Relaxed structures: P-3m1 CaCd2P2(10-11) on P213 ZrOS(100)

3 cells of CaCd2P2(10-11) on 3 of ZrOS(100), with [2-1-1-3] along [011]; the film is strained by +1.1% and −5.0% in the plane and +1.6% along its normal. The learned potential PET-MAD placed the film on the substrate, for up to three pairs of terminations. DFT then relaxed up to 6 Å on each side of the interface, with the rest of the substrate held and the rest of the film rigid, and the same atoms of each slab alone.

The interface (21 Ca, 42 Cd, 42 O, 42 P, 42 S and 42 Zr atoms), relaxed in r2SCAN+rVV10:
231
Lattice="5.708 5.708 0 -11.416 5.708 0 0 0 56" pbc="T T F"
O -10.579 6.284 7.143
O -4.871 6.284 7.143
O 0.837 6.284 7.143
S -7.99 5.129 7.241
S -2.281 5.129 7.241
S 3.427 5.129 7.241
Zr -0.854 1.415 7.311
Zr -6.562 7.123 7.311
Zr -0.854 7.123 7.311
S -5.278 3.29 8.248
S 0.43 3.29 8.248
S -5.278 8.998 8.248
O -2.413 2.33 8.292
O -8.121 8.038 8.292
O -2.413 8.038 8.292
Zr -9.531 6.669 8.781
Zr -3.823 6.669 8.781
Zr 1.885 6.669 8.781
Zr -7.521 3.849 9.555
Zr -1.813 3.849 9.555
Zr -7.521 9.557 9.555
S -0.495 0.503 10.005
S -6.203 6.211 10.005
S -0.495 6.211 10.005
O -9.079 5.128 10.081
O -3.371 5.128 10.081
O 2.337 5.129 10.081
S -3.315 2.365 11.101
S -9.023 8.073 11.101
S -3.315 8.073 11.101
O -6.247 3.416 11.15
O -0.538 3.416 11.15
O -6.246 9.124 11.15
Zr -4.658 4.66 11.619
Zr 1.05 4.66 11.619
Zr -4.658 10.368 11.619
Zr -1.022 1.832 12.407
Zr -6.73 7.54 12.407
Zr -1.022 7.54 12.407
O 0.54 0.54 12.889
O -5.168 6.248 12.889
O 0.54 6.248 12.889
S -8.089 5.235 12.957
S -2.381 5.235 12.957
S 3.327 5.235 12.957
S -5.235 3.327 13.902
S 0.473 3.327 13.902
S -5.235 9.035 13.902
O -2.314 2.314 13.97
O -8.022 8.022 13.97
O -2.314 8.022 13.97
Zr -9.584 6.73 14.452
Zr -3.876 6.73 14.452
Zr 1.832 6.73 14.452
Zr -7.54 3.876 15.261
Zr -1.832 3.876 15.261
Zr 3.876 3.876 15.261
O -9.102 5.168 15.743
O -3.394 5.168 15.743
O 2.314 5.168 15.743
S -0.473 0.473 15.811
S -6.181 6.181 15.811
S -0.473 6.181 15.811
S -3.327 2.381 16.756
S 2.381 2.381 16.756
O -6.248 3.394 16.824
O -0.54 3.394 16.824
S -3.327 8.089 16.756
O -6.248 9.102 16.824
Zr -4.686 4.686 17.306
Zr 1.022 4.686 17.306
Zr -4.686 10.394 17.306
Zr -1.022 1.832 18.115
Zr -6.73 7.54 18.115
Zr -1.022 7.54 18.115
O 0.54 0.54 18.598
O -5.168 6.248 18.598
O 0.54 6.248 18.598
S -8.089 5.235 18.665
S -2.381 5.235 18.665
S 3.327 5.235 18.665
S -5.235 3.327 19.61
S 0.473 3.327 19.61
S -5.235 9.035 19.61
O -2.314 2.314 19.678
O -8.022 8.022 19.678
O -2.314 8.022 19.678
Zr -9.584 6.73 20.16
Zr -3.876 6.73 20.16
Zr 1.832 6.73 20.16
Zr -7.543 3.881 20.962
Zr -1.812 3.86 20.99
Zr 3.898 3.9 20.956
O -3.38 5.158 21.444
O 2.321 5.153 21.424
S -0.475 0.52 21.521
O -9.103 5.178 21.454
S -6.175 6.196 21.487
S -0.475 6.153 21.486
S -3.345 2.368 22.474
O -6.264 3.404 22.514
S -9.002 8.082 22.515
S -3.353 8.096 22.477
O -6.207 9.19 22.513
O -0.545 3.397 22.594
Zr -4.684 4.695 22.992
Zr 1.05 4.68 23.01
Zr -4.681 10.494 23.039
Zr -1.054 7.512 23.766
Zr -6.607 7.616 23.765
Zr -1.1 1.86 23.904
S -8.073 5.299 24.333
O -5.199 6.249 24.31
O 0.422 6.199 24.295
O 0.463 0.601 24.361
S -2.47 5.186 24.409
S 3.257 5.228 24.393
S -5.161 3.306 25.228
S -5.019 9.129 25.323
S 0.573 3.462 25.402
O -2.075 7.854 25.45
O -7.649 8.031 25.429
O -2.259 2.161 25.541
Zr -9.385 7.156 25.503
Zr 1.796 6.797 25.673
Zr -3.812 6.978 25.656
Cd -7.363 4.324 26.584
Cd -3.138 4.028 26.766
Ca -6.598 8.244 27.459
Cd -0.385 1.328 27.593
P -4.894 5.765 27.782
P -9.181 7 28.011
P 0.89 6.985 28.184
P -1.274 3.551 28.34
Ca 1.49 4.151 28.353
P -2.896 8.829 28.471
Ca -1.862 6.27 28.608
P 4.331 4.991 28.67
Cd -6.059 3.474 29.116
Cd -4.537 10.582 29.305
Cd -2.64 1.494 29.472
Cd -4.766 5.902 30.408
Cd -8.631 7.551 30.558
Cd -1.052 3.826 30.829
P 1.506 4.006 31.314
P -6.136 7.841 31.292
P -2.293 5.987 31.368
Ca 4.368 4.789 31.622
Ca -3.151 8.662 31.587
Ca 0.583 6.722 31.697
P -5.967 3.765 31.759
P -9.877 5.582 31.911
P -2.298 1.744 32.043
Cd 0.252 1.986 32.677
Cd -3.554 3.888 32.677
Cd -7.359 5.791 32.677
Cd 1.731 4.322 33.896
Cd -2.075 6.225 33.896
Cd -5.88 8.128 33.896
P 4.247 4.511 34.621
P 0.442 6.413 34.621
P -3.363 8.316 34.621
Ca -2.4 1.501 34.95
Ca -6.205 3.404 34.95
Ca -10.011 5.307 34.95
P 0.467 2.298 35.279
P -3.338 4.2 35.279
P -7.143 6.103 35.279
Cd -0.82 4.39 36.005
Cd -4.626 6.293 36.005
Cd -8.431 8.196 36.005
Cd 4.464 4.825 37.224
Cd 0.659 6.727 37.224
Cd -3.147 8.63 37.224
P 3.175 6.916 37.949
P -0.63 8.818 37.949
P -4.435 10.721 37.949
Ca 0.333 2.003 38.278
Ca -3.472 3.906 38.278
Ca -7.277 5.809 38.278
P -0.605 4.702 38.607
P -4.41 6.605 38.607
P -8.216 8.508 38.607
Cd 1.913 4.893 39.333
Cd -1.893 6.795 39.333
Cd -5.698 8.698 39.333
Cd -2.316 1.521 40.552
Cd -6.122 3.424 40.552
Cd -9.927 5.326 40.552
P 0.2 1.71 41.277
P -3.605 3.612 41.277
P -7.41 5.515 41.277
Ca -0.739 4.408 41.606
Ca -4.544 6.311 41.606
Ca -8.35 8.213 41.606
P 2.128 5.205 41.935
P -1.677 7.107 41.935
P -5.483 9.01 41.935
Cd 4.646 5.394 42.66
Cd 0.841 7.297 42.66
Cd -2.965 9.2 42.66
Cd 0.417 2.023 43.879
Cd -3.388 3.926 43.879
Cd -7.194 5.829 43.879
P -0.894 4.118 44.558
P -4.699 6.021 44.558
P -8.505 7.923 44.558
Ca 1.982 4.928 44.918
Ca -1.824 6.83 44.918
Ca -5.629 8.733 44.918
P 4.865 5.736 45.251
P 1.06 7.639 45.251
P -2.746 9.541 45.251
Cd -2.134 2.123 46.037
Cd -5.94 4.026 46.037
Cd -9.745 5.928 46.037
Cd -0.642 4.556 47.091
Cd -4.447 6.459 47.091
Cd -8.253 8.361 47.091
P 1.827 4.657 47.977
P -1.979 6.559 47.977
P -5.784 8.462 47.977
Ca 4.691 5.403 48.176
Ca 0.885 7.305 48.176
Ca -2.92 9.208 48.176
P -1.93 2.365 48.648
P -5.736 4.268 48.648
P -9.541 6.171 48.648
Cd 0.608 2.615 48.923
Cd -3.198 4.518 48.923
Cd -7.003 6.421 48.923

The strained slab of P-3m1 CaCd2P2(10-11) alone (21 Ca, 42 Cd and 42 P atoms), relaxed in r2SCAN+rVV10:
105
Lattice="5.708 5.708 0 -11.416 5.708 0 0 0 34.56" pbc="T T F"
Cd 0.134 1.488 6.639
Cd -3.672 3.391 6.639
Cd -7.477 5.293 6.639
P -1.13 3.652 6.901
P -4.935 5.555 6.9
P -8.74 7.458 6.9
Ca 1.749 4.4 7.375
Ca -2.056 6.302 7.374
Ca -5.862 8.205 7.374
P 4.62 5.153 7.553
P 0.815 7.055 7.553
P -2.991 8.958 7.553
Cd -2.434 1.437 8.463
Cd -6.239 3.338 8.463
Cd -10.045 5.241 8.463
Cd -0.933 3.87 9.518
Cd -4.739 5.772 9.518
Cd -8.544 7.675 9.518
P 1.584 4.077 10.297
P -2.221 5.98 10.297
P -6.027 7.883 10.297
Ca 4.465 4.872 10.638
Ca 0.66 6.775 10.638
Ca -3.145 8.677 10.638
P -2.171 1.871 10.993
P -5.976 3.774 10.994
P -9.781 5.676 10.993
Cd 0.329 2.074 11.677
Cd -3.476 3.977 11.677
Cd -7.282 5.88 11.677
Cd 1.808 4.411 12.896
Cd -1.997 6.314 12.896
Cd -5.803 8.216 12.896
P 4.325 4.599 13.621
P 0.519 6.502 13.621
P -3.286 8.405 13.621
Ca -2.323 1.59 13.95
Ca -6.128 3.492 13.95
Ca -9.933 5.395 13.95
P 0.544 2.386 14.279
P -3.261 4.289 14.279
P -7.066 6.192 14.279
Cd -0.743 4.479 15.005
Cd -4.549 6.382 15.005
Cd -8.354 8.284 15.005
Cd 4.541 4.913 16.224
Cd 0.736 6.816 16.224
Cd -3.07 8.718 16.224
P -2.455 1.296 16.949
P -6.261 3.199 16.949
P -10.066 5.101 16.949
Ca 0.411 2.092 17.278
Ca -3.395 3.994 17.278
Ca -7.2 5.897 17.278
P -0.528 4.791 17.607
P -4.333 6.694 17.607
P -8.138 8.596 17.607
Cd 1.99 4.981 18.333
Cd -1.815 6.884 18.333
Cd -5.621 8.786 18.333
Cd -2.239 1.61 19.552
Cd -6.044 3.512 19.552
Cd -9.85 5.415 19.552
P 0.278 1.798 20.277
P -3.528 3.701 20.277
P -7.333 5.603 20.277
Ca -0.662 4.497 20.606
Ca -4.467 6.399 20.606
Ca -8.272 8.302 20.606
P 2.205 5.293 20.935
P -1.6 7.196 20.935
P -5.405 9.098 20.935
Cd 4.723 5.483 21.66
Cd 0.918 7.386 21.66
Cd -2.888 9.288 21.66
Cd 0.494 2.112 22.88
Cd -3.311 4.014 22.88
Cd -7.117 5.917 22.88
P -0.817 4.207 23.558
P -4.622 6.109 23.558
P -8.427 8.012 23.558
Ca 2.059 5.016 23.918
Ca -1.746 6.919 23.918
Ca -5.552 8.821 23.918
P 4.942 5.824 24.251
P 1.137 7.727 24.251
P -2.668 9.63 24.251
Cd -2.057 2.212 25.037
Cd -5.862 4.114 25.037
Cd -9.668 6.017 25.037
Cd -0.565 4.645 26.091
Cd -4.37 6.547 26.091
Cd -8.176 8.45 26.091
P 1.904 4.745 26.977
P -1.901 6.648 26.977
P -5.707 8.55 26.977
Ca 4.768 5.491 27.177
Ca 0.963 7.394 27.177
Ca -2.843 9.297 27.177
P -1.853 2.454 27.648
P -5.658 4.356 27.648
P -9.464 6.259 27.648
Cd 0.685 2.704 27.923
Cd -3.12 4.606 27.923
Cd -6.926 6.509 27.923

The interface (21 Ca, 42 Cd, 42 O, 42 P, 42 S and 42 Zr atoms), relaxed in r2SCAN+rVV10:
231
Lattice="5.708 5.708 0 -11.416 5.708 0 0 0 56" pbc="T T F"
S -3.13 2.355 6.899
S -8.838 8.063 6.899
S -3.13 8.063 6.899
O -6.004 3.293 7.057
O -0.296 3.293 7.057
O -6.004 9.001 7.057
Zr -4.519 4.28 7.742
Zr 1.189 4.28 7.742
Zr -4.519 9.988 7.742
Zr -1.046 1.896 8.29
Zr -6.754 7.604 8.29
Zr -1.046 7.604 8.29
O -10.868 6.179 8.562
O -5.16 6.179 8.562
O 0.548 6.179 8.562
S -7.983 5.222 8.813
S -2.275 5.222 8.813
S 3.433 5.222 8.813
O -2.269 2.306 9.911
S -5.197 3.268 9.901
S 0.511 3.268 9.901
O -7.977 8.014 9.911
O -2.269 8.014 9.911
S -5.197 8.976 9.901
Zr -9.587 6.698 10.196
Zr -3.879 6.698 10.196
Zr 1.829 6.698 10.196
Zr -7.567 3.899 11.173
Zr -1.859 3.899 11.173
Zr 3.849 3.899 11.173
O -9.117 5.192 11.577
O -3.409 5.192 11.577
O 2.299 5.193 11.577
S -0.448 0.463 11.651
S -6.156 6.171 11.651
S -0.448 6.171 11.651
S -3.327 2.381 12.619
S 2.381 2.381 12.619
S -3.327 8.089 12.619
O -6.248 3.394 12.686
O -0.54 3.394 12.686
O -6.248 9.102 12.686
Zr -4.686 4.686 13.169
Zr 1.022 4.686 13.169
Zr -4.686 10.394 13.169
Zr -1.022 1.832 13.978
Zr -6.73 7.54 13.978
Zr -1.022 7.54 13.978
O 0.54 0.54 14.46
S -8.089 5.235 14.527
S -2.381 5.235 14.527
S 3.327 5.235 14.527
O -5.168 6.248 14.46
O 0.54 6.248 14.46
O -2.314 2.314 15.54
S -5.235 3.327 15.473
S 0.473 3.327 15.473
O -8.022 8.022 15.54
O -2.314 8.022 15.54
S -5.235 9.035 15.473
Zr -9.584 6.73 16.023
Zr -3.876 6.73 16.023
Zr 1.832 6.73 16.023
Zr -7.54 3.876 16.832
Zr -1.832 3.876 16.832
Zr 3.876 3.876 16.832
O -9.102 5.168 17.314
O -3.394 5.168 17.314
O 2.314 5.168 17.314
S -0.473 0.473 17.381
S -6.181 6.181 17.381
S -0.473 6.181 17.381
S -3.327 2.381 18.327
S 2.381 2.381 18.327
S -3.327 8.089 18.327
O -6.248 3.394 18.395
O -0.54 3.394 18.395
O -6.248 9.102 18.395
Zr -4.686 4.686 18.877
Zr 1.022 4.686 18.877
Zr -4.686 10.394 18.877
Zr -1.022 1.832 19.686
Zr -6.73 7.54 19.686
Zr -1.022 7.54 19.686
O 0.54 0.54 20.168
S -8.089 5.235 20.235
S -2.381 5.235 20.235
S 3.327 5.235 20.235
O -5.168 6.248 20.168
O 0.54 6.248 20.168
S -5.249 3.316 21.183
S 0.467 3.32 21.198
S -5.252 9.029 21.21
O -2.295 2.334 21.277
O -8.008 8.041 21.31
O -2.309 8.038 21.264
Zr -9.583 6.74 21.714
Zr 1.861 6.734 21.68
Zr -3.863 6.751 21.693
Zr -1.79 3.845 22.618
Zr -7.583 3.864 22.622
Zr -7.471 9.534 22.686
O -3.409 5.116 22.876
O 2.321 5.112 22.91
S -0.492 0.471 23.047
O -9.199 5.143 22.956
S -6.242 6.133 23.003
S -0.452 6.143 22.975
S -3.384 8.013 24.041
S -3.375 2.325 24.062
O -6.22 3.306 24.144
S -9.049 8.048 24.132
O -0.486 3.345 24.244
Zr -4.646 4.665 24.426
O -6.203 9.006 24.403
Zr 1.061 4.697 24.48
Zr -4.722 10.5 24.605
Zr -1.074 7.308 25.208
Zr -1.148 1.715 25.411
Zr -6.86 7.148 25.392
S -2.483 5.208 25.738
S 3.314 5.282 25.701
O -5.304 6.04 25.73
S -8.251 4.923 25.785
O 0.279 5.949 25.831
O 0.421 0.667 25.903
Cd 1.984 6.879 27.605
P -0.079 8.438 27.662
Cd -7.328 9.495 27.731
Cd -5.231 5.251 27.851
Ca 1.25 1.508 27.982
Ca -0.826 5.379 27.968
P -1.546 2.475 28.139
P -7.332 6.91 28.064
P 1.745 4.428 28.387
Ca -2.653 9.393 28.353
P -3.303 6.506 28.945
P -5.213 10.326 28.869
Cd -3.198 3.984 29.544
Cd 4.182 6.045 29.643
Cd -5.36 7.877 29.652
Cd -0.227 8.124 30.462
Cd -7.841 6.376 30.681
Cd 1.646 4.364 30.863
P -2.231 9.542 31.371
P 1.46 1.851 31.478
P -0.448 5.693 31.462
Ca -3.093 6.63 31.82
Ca -4.964 10.434 31.811
Ca -1.162 2.826 31.93
P -3.934 3.661 31.968
P 3.741 5.671 32.137
P -5.801 7.55 32.176
Cd -5.997 5.039 32.825
Cd 1.614 6.941 32.825
Cd -7.9 8.844 32.825
Cd 1.179 1.657 34.044
Cd -0.723 5.462 34.044
Cd -2.626 9.268 34.044
P -0.911 2.946 34.77
P -2.814 6.751 34.77
P -4.717 10.556 34.77
Ca -3.61 3.885 35.099
Ca 4.001 5.788 35.099
Ca -5.513 7.69 35.099
P -6.309 4.823 35.428
P 1.301 6.726 35.428
P -8.212 8.629 35.428
Cd 1.111 4.208 36.153
Cd -8.402 6.111 36.153
Cd -0.791 8.014 36.153
Cd -1.225 2.729 37.372
Cd -3.128 6.534 37.372
Cd -5.03 10.34 37.372
P -3.316 4.018 38.097
P 4.295 5.921 38.097
P -5.219 7.823 38.097
Ca -6.015 4.957 38.426
Ca 1.596 6.86 38.426
Ca -7.917 8.762 38.426
P 0.799 3.993 38.755
P -8.714 5.895 38.755
P -1.103 7.798 38.755
Cd 0.61 1.475 39.481
Cd -1.293 5.28 39.481
Cd -3.196 9.086 39.481
Cd -3.63 3.801 40.7
Cd 3.981 5.704 40.7
Cd -5.533 7.607 40.7
P -5.721 5.09 41.425
P 1.89 6.993 41.425
P -7.624 8.895 41.425
Ca 1.094 4.127 41.754
Ca -8.419 6.029 41.754
Ca -0.809 7.932 41.754
P 0.297 1.26 42.083
P -1.605 5.065 42.083
P -3.508 8.87 42.083
Cd -1.795 2.547 42.809
Cd -3.698 6.353 42.809
Cd -5.601 10.158 42.809
Cd -6.035 4.873 44.028
Cd 1.576 6.776 44.028
Cd -7.937 8.679 44.028
P 1.384 4.282 44.706
P -8.13 6.184 44.706
P -0.519 8.087 44.706
Ca 0.575 1.406 45.066
Ca -1.328 5.211 45.066
Ca -3.231 9.017 45.066
P -2.137 2.328 45.4
P -4.039 6.133 45.4
P -5.942 9.939 45.4
Cd -4.232 3.619 46.185
Cd 3.379 5.522 46.185
Cd -6.135 7.425 46.185
Cd 0.946 4.03 47.239
Cd -8.568 5.933 47.239
Cd -0.957 7.835 47.239
P 0.845 1.561 48.126
P -1.057 5.366 48.126
P -2.96 9.172 48.126
Ca -1.803 2.502 48.325
Ca -3.706 6.308 48.325
Ca -5.609 10.113 48.325
P -4.474 3.415 48.796
P 3.137 5.318 48.796
P -6.377 7.221 48.796
Cd -6.627 4.683 49.071
Cd 0.984 6.585 49.071
Cd -8.529 8.488 49.071

The interface (21 Ca, 42 Cd, 42 O, 42 P, 42 S and 42 Zr atoms), relaxed in r2SCAN+rVV10:
231
Lattice="5.708 5.708 0 -11.416 5.708 0 0 0 57.6" pbc="T T F"
S -0.158 0.614 7.103
S -5.866 6.322 7.103
S -0.158 6.322 7.103
O -6.12 3.346 8.121
O -0.412 3.346 8.121
O -6.12 9.054 8.121
Zr -4.941 4.808 8.654
Zr 0.767 4.808 8.654
Zr -4.941 10.515 8.654
Zr -0.911 1.88 9.281
Zr -6.619 7.588 9.281
Zr -0.911 7.588 9.281
S -8.188 5.301 9.634
S -2.48 5.301 9.634
S 3.228 5.301 9.634
O 0.475 0.588 10.01
O -5.233 6.296 10.01
O 0.475 6.296 10.01
O -2.372 2.386 10.753
O -8.08 8.094 10.753
O -2.372 8.094 10.753
S -5.245 3.357 10.914
S 0.463 3.357 10.914
S -5.245 9.065 10.914
Zr -9.537 6.763 11.406
Zr -3.829 6.763 11.406
Zr 1.879 6.763 11.406
Zr -7.532 3.859 12.147
Zr -1.824 3.859 12.147
Zr -7.532 9.567 12.147
O -9.086 5.158 12.63
O -3.378 5.158 12.63
O 2.33 5.158 12.63
S -0.499 0.477 12.747
S -6.207 6.185 12.747
S -0.499 6.185 12.747
S -3.327 2.381 13.663
S 2.381 2.381 13.663
O -6.248 3.394 13.73
O -0.54 3.394 13.73
S -3.327 8.089 13.663
O -6.248 9.102 13.73
Zr -4.686 4.686 14.213
Zr 1.022 4.686 14.213
Zr -4.686 10.394 14.213
Zr -1.022 1.832 15.022
Zr -6.73 7.54 15.022
Zr -1.022 7.54 15.022
O 0.54 0.54 15.504
O -5.168 6.248 15.504
O 0.54 6.248 15.504
S -8.089 5.235 15.572
S -2.381 5.235 15.572
S 3.327 5.235 15.572
S -5.235 3.327 16.517
S 0.473 3.327 16.517
S -5.235 9.035 16.517
O -2.314 2.314 16.584
O -8.022 8.022 16.584
O -2.314 8.022 16.584
Zr -9.584 6.73 17.067
Zr -3.876 6.73 17.067
Zr 1.832 6.73 17.067
Zr -7.54 3.876 17.876
Zr -1.832 3.876 17.876
Zr 3.876 3.876 17.876
S -0.473 0.473 18.426
O -9.102 5.168 18.358
O -3.394 5.168 18.358
O 2.314 5.168 18.358
S -6.181 6.181 18.426
S -0.473 6.181 18.426
S -3.327 2.381 19.371
S 2.381 2.381 19.371
O -6.248 3.394 19.439
O -0.54 3.394 19.439
S -3.327 8.089 19.371
O -6.248 9.102 19.439
Zr -4.686 4.686 19.921
Zr 1.022 4.686 19.921
Zr -4.686 10.394 19.921
Zr -1.022 1.832 20.73
Zr -6.73 7.54 20.73
Zr -1.022 7.54 20.73
O 0.54 0.54 21.212
O -5.168 6.248 21.212
O 0.54 6.248 21.212
S -8.089 5.235 21.28
S -2.381 5.235 21.28
S 3.327 5.235 21.28
O -2.391 2.366 22.234
S -5.201 9.044 22.184
S -5.292 3.315 22.251
S 0.496 3.332 22.262
O -2.33 8 22.328
O -8.029 8.038 22.353
Zr -3.854 6.645 22.801
Zr -9.595 6.714 22.757
Zr 1.826 6.746 22.768
Zr 3.954 3.969 23.493
Zr -7.693 3.846 23.655
Zr -1.835 3.773 23.666
S -0.546 0.744 23.87
O -3.409 5.017 24.025
S -6.182 6.205 24.022
O 2.383 5.167 24.073
S -0.487 6.098 24.085
O -9.171 5.28 24.243
O -6.115 9.515 24.968
S -3.346 2.29 25.135
O -6.441 3.346 25.139
S -3.421 7.865 25.137
O -0.549 3.368 25.385
Zr 1.026 4.593 25.51
Zr -4.772 4.626 25.636
S -8.746 8.149 25.572
Zr -5.017 11.062 25.686
Zr -6.077 7.74 26.151
Zr -0.956 7.279 26.455
O 0.576 5.951 26.801
O -5.584 6.043 26.884
O -0.398 0.894 26.952
Zr -1.492 2.577 27.066
S -2.49 5.07 27.056
S -5.118 3.127 27.622
S -4.868 9.397 27.567
Cd -6.811 4.484 28.901
P 0.126 3.39 29.055
Cd 0.704 5.928 29.141
Ca -0.277 0.187 29.198
Cd -8.974 8.082 29.153
P -1.457 7.375 29.523
P -8.952 5.541 29.618
P -2.91 1.597 29.704
Ca -2.428 4.664 29.856
Ca -4.179 8.214 29.973
P -6.947 9.117 30.247
P -4.96 5.484 30.441
Cd -5.099 2.908 30.865
Cd 2.963 5.204 31.144
Cd -7.059 6.708 31.169
Cd 0.113 3.274 31.905
Cd -1.803 7.116 32.136
Cd -9.452 5.254 32.161
P -0.136 0.824 32.839
P -1.944 4.598 32.85
P -3.879 8.451 32.895
Ca -4.683 5.527 33.249
Ca -2.765 1.843 33.301
Ca -6.59 9.32 33.267
P 2.047 4.56 33.417
P 0.226 8.357 33.492
P -7.377 6.492 33.693
Cd 1.927 2.079 34.256
Cd -7.586 3.981 34.256
Cd 0.024 5.884 34.256
Cd -0.41 0.599 35.475
Cd -2.312 4.405 35.475
Cd -4.215 8.21 35.475
P -2.501 1.888 36.2
P -4.403 5.694 36.2
P -6.306 9.499 36.2
Ca -5.199 2.827 36.529
Ca 2.412 4.73 36.529
Ca -7.102 6.633 36.529
P 1.615 1.863 36.858
P -0.288 5.668 36.858
P -2.19 9.474 36.858
Cd -0.478 3.151 37.583
Cd -9.991 5.053 37.583
Cd -2.38 6.956 37.583
Cd -2.814 1.672 38.802
Cd -4.717 5.477 38.802
Cd -6.62 9.282 38.802
P -4.905 2.96 39.528
P 2.705 4.863 39.528
P -6.808 6.766 39.528
Ca 1.909 1.997 39.857
Ca -7.604 3.899 39.857
Ca 0.007 5.802 39.857
P -0.79 2.935 40.186
P -2.692 6.741 40.186
P -4.595 10.546 40.186
Cd -2.882 4.223 40.911
Cd 4.728 6.126 40.911
Cd -4.785 8.028 40.911
Cd -5.219 2.744 42.13
Cd 2.392 4.646 42.13
Cd -7.122 6.549 42.13
P -7.31 4.032 42.856
P 0.3 5.935 42.856
P -9.213 7.838 42.856
Ca -0.495 3.069 43.184
Ca -2.398 6.874 43.184
Ca -4.301 10.68 43.184
P -3.195 4.007 43.514
P 4.416 5.91 43.514
P -5.097 7.813 43.514
Cd -5.287 5.295 44.239
Cd 2.324 7.198 44.239
Cd -7.19 9.1 44.239
Cd 1.889 1.913 45.458
Cd -7.624 3.816 45.458
Cd -0.013 5.719 45.458
P -0.205 3.224 46.137
P -9.719 5.127 46.137
P -2.108 7.029 46.137
Ca -2.917 4.154 46.497
Ca 4.693 6.056 46.497
Ca -4.82 7.959 46.497
P -5.628 5.076 46.83
P 1.982 6.979 46.83
P -7.531 8.881 46.83
Cd 1.79 4.464 47.616
Cd -7.724 6.367 47.616
Cd -0.113 8.27 47.616
Cd -0.643 2.972 48.67
Cd -2.546 6.778 48.67
Cd -4.449 10.583 48.67
P -0.744 0.503 49.556
P -2.647 4.309 49.556
P -4.549 8.114 49.556
Ca -5.295 5.25 49.755
Ca 2.315 7.153 49.755
Ca -7.198 9.056 49.755
P 1.548 4.261 50.227
P -7.966 6.163 50.227
P -0.355 8.066 50.227
Cd 1.298 1.723 50.502
Cd -0.605 5.528 50.502
Cd -2.508 9.333 50.502
